Relaxed structures: I4/m Ti5Te4(100) on Fm-3m Cu(100)

2 cells of Ti5Te4(100) on 12 of Cu(100), with [001] along [011]; the film is strained by +1.3% and −0.5% in the plane and −0.1% along its normal. The learned potential PET-MAD placed the film on the substrate, for up to three pairs of terminations. DFT then relaxed up to 6 Å on each side of the interface, with the rest of the substrate held and the rest of the film rigid, and the same atoms of each slab alone.

The interface (84 Cu, 24 Te and 30 Ti atoms), relaxed in r2SCAN+rVV10:
138
Lattice="7.5718 0 0 0 10.0957 0 0 0 43.2" pbc="T T F"
Cu 0 2.523 7.568
Cu 2.524 2.523 7.568
Cu 5.048 2.523 7.568
Cu 0 5.047 7.568
Cu 2.524 5.047 7.568
Cu 5.048 5.047 7.568
Cu 0 7.571 7.568
Cu 2.524 7.571 7.568
Cu 5.048 7.571 7.568
Cu 0 10.095 7.568
Cu 2.524 10.095 7.568
Cu 5.048 10.095 7.568
Cu 1.261 1.261 9.286
Cu 3.785 1.261 9.286
Cu 6.309 1.261 9.286
Cu 1.261 3.784 9.286
Cu 3.785 3.784 9.286
Cu 6.309 3.784 9.286
Cu 1.261 6.308 9.286
Cu 3.785 6.308 9.286
Cu 6.309 6.308 9.286
Cu 1.261 8.832 9.286
Cu 3.785 8.832 9.286
Cu 6.309 8.832 9.286
Cu 0.001 0.001 11.064
Cu 2.525 0.001 11.064
Cu 5.048 0.001 11.064
Cu 0.001 2.525 11.064
Cu 2.525 2.525 11.064
Cu 5.048 2.525 11.064
Cu 0.001 5.049 11.064
Cu 2.525 5.049 11.064
Cu 5.048 5.049 11.064
Cu 0.001 7.573 11.064
Cu 2.525 7.573 11.064
Cu 5.048 7.573 11.064
Cu 1.262 1.262 12.818
Cu 3.786 1.262 12.818
Cu 6.31 1.262 12.818
Cu 1.262 3.786 12.818
Cu 3.786 3.786 12.818
Cu 6.31 3.786 12.818
Cu 1.262 6.31 12.818
Cu 3.786 6.31 12.818
Cu 6.31 6.31 12.818
Cu 1.262 8.834 12.818
Cu 3.786 8.834 12.818
Cu 6.31 8.834 12.818
Cu 0.001 2.544 14.591
Cu 2.524 2.546 14.585
Cu 5.048 2.546 14.585
Cu 0 5.068 14.605
Cu 2.529 5.066 14.601
Cu 5.043 5.066 14.601
Cu 0.001 7.565 14.601
Cu 2.518 7.551 14.595
Cu 5.055 7.551 14.595
Cu 0.001 10.092 14.601
Cu 2.523 10.087 14.604
Cu 5.05 10.087 14.604
Cu 1.258 1.276 16.347
Cu 3.787 1.287 16.32
Cu 6.316 1.275 16.347
Cu 3.788 8.772 16.335
Cu 1.281 3.838 16.363
Cu 3.786 3.818 16.389
Cu 6.292 3.838 16.363
Cu 1.252 6.342 16.437
Cu 3.787 6.319 16.426
Cu 6.32 6.342 16.437
Cu 1.246 8.797 16.374
Cu 6.329 8.796 16.374
Cu 0 2.668 18.003
Cu 2.511 10.026 17.998
Cu 5.068 10.025 17.998
Cu 2.515 2.575 18.11
Cu 5.058 2.575 18.11
Cu 0.004 10.012 18.11
Cu 0.001 5.119 18.156
Cu 2.517 5.068 18.152
Cu 5.057 5.067 18.152
Cu 2.515 7.577 18.233
Cu 5.058 7.576 18.235
Cu 0.001 7.604 18.381
Te 3.794 1 19.948
Te 0.01 1.41 20.133
Ti 1.584 9.2 20.424
Ti 6.006 9.202 20.425
Te 3.796 7.699 21.638
Ti 2.052 2.026 21.767
Ti 5.54 2.017 21.77
Te 0.01 7.562 21.969
Ti 0.015 0.284 22.673
Ti 3.792 0.261 22.668
Te 0.01 3.236 23.27
Te 3.797 3.243 23.389
Ti 1.961 8.55 23.748
Ti 5.631 8.553 23.747
Ti 1.856 1.616 24.582
Ti 5.737 1.615 24.583
Te 1.91 6.019 24.925
Te 5.682 6.02 24.924
Te 0.011 9.777 25.43
Te 3.796 9.828 25.451
Ti 0.01 4.177 25.88
Ti 3.796 4.177 25.88
Ti 0.01 7.27 26.527
Ti 3.796 7.27 26.527
Te 1.904 2.596 27.178
Te 5.69 2.596 27.178
Ti 1.903 5.413 27.768
Ti 5.689 5.413 27.768
Te 1.903 8.234 28.357
Te 5.689 8.234 28.357
Ti 0.014 3.553 29.007
Ti 3.8 3.553 29.007
Ti 0.011 6.652 29.654
Ti 3.797 6.652 29.654
Te 0.007 0.955 29.997
Te 3.793 0.955 29.997
Te 1.904 4.826 30.583
Te 5.69 4.826 30.583
Ti 1.903 9.176 30.961
Ti 5.689 9.176 30.961
Ti 1.902 2.265 31.592
Ti 5.688 2.265 31.592
Te 0.008 7.568 32.286
Te 3.794 7.568 32.286
Ti 0.009 0.365 32.797
Ti 3.795 0.365 32.797
Te 0.008 3.203 33.49
Te 3.794 3.203 33.49
Ti 1.901 8.79 33.944
Ti 5.687 8.79 33.944
Ti 1.899 1.43 34.546
Ti 5.685 1.43 34.546
Te 0.008 9.837 35.714
Te 3.794 9.837 35.714

The strained slab of I4/m Ti5Te4(100) alone (24 Te and 30 Ti atoms), relaxed in r2SCAN+rVV10:
54
Lattice="7.5718 0 0 0 10.0957 0 0 0 30.24" pbc="T T F"
Te 0.014 1.069 7.222
Te 3.801 1.061 7.218
Ti 1.904 9.472 8.336
Ti 5.696 9.469 8.334
Ti 1.913 2.095 9.009
Ti 5.688 2.1 9.008
Te 0.015 7.703 9.389
Te 3.8 7.705 9.386
Ti 0.011 0.43 10.082
Ti 3.806 0.43 10.082
Te 0.015 3.316 10.611
Te 3.8 3.316 10.616
Ti 1.909 8.588 11.286
Ti 5.692 8.587 11.286
Ti 1.905 1.714 11.91
Ti 5.696 1.717 11.911
Te 1.907 6.048 12.311
Te 5.693 6.048 12.311
Te 0.014 9.907 12.848
Te 3.801 9.908 12.848
Ti 0.013 4.233 13.232
Ti 3.799 4.233 13.232
Ti 0.014 7.326 13.879
Ti 3.8 7.326 13.879
Te 1.908 2.652 14.531
Te 5.694 2.652 14.531
Ti 1.907 5.469 15.121
Ti 5.693 5.469 15.121
Te 1.907 8.29 15.71
Te 5.693 8.29 15.71
Ti 0.018 3.608 16.36
Ti 3.804 3.608 16.36
Ti 0.015 6.707 17.006
Ti 3.801 6.707 17.006
Te 0.011 1.011 17.35
Te 3.797 1.011 17.35
Te 1.908 4.881 17.936
Te 5.694 4.881 17.936
Ti 1.907 9.232 18.313
Ti 5.693 9.232 18.313
Ti 1.905 2.321 18.944
Ti 5.691 2.321 18.944
Te 0.012 7.624 19.639
Te 3.798 7.624 19.639
Ti 0.013 0.421 20.149
Ti 3.799 0.421 20.149
Te 0.012 3.258 20.843
Te 3.797 3.258 20.843
Ti 1.905 8.846 21.296
Ti 5.69 8.846 21.296
Ti 1.903 1.485 21.899
Ti 5.689 1.485 21.899
Te 0.012 9.893 23.066
Te 3.798 9.893 23.066
